Relaxed crystal structures

Ca2Ta5O9 (P4/mmm), relaxed in r2SCAN:
{"group": "P4/mmm", "cell": {"a": 4.123, "c": 11.884}, "sites": [["Ca", "2g", 0, 0, 0.1776], ["Ta", "1c", 0.5, 0.5, 0], ["Ta", "2e", 0, 0.5, 0.5], ["Ta", "2h", 0.5, 0.5, 0.3354], ["O", "1b", 0, 0, 0.5], ["O", "2f", 0, 0.5, 0], ["O", "2h", 0.5, 0.5, 0.1621], ["O", "4i", 0, 0.5, 0.3173]]}
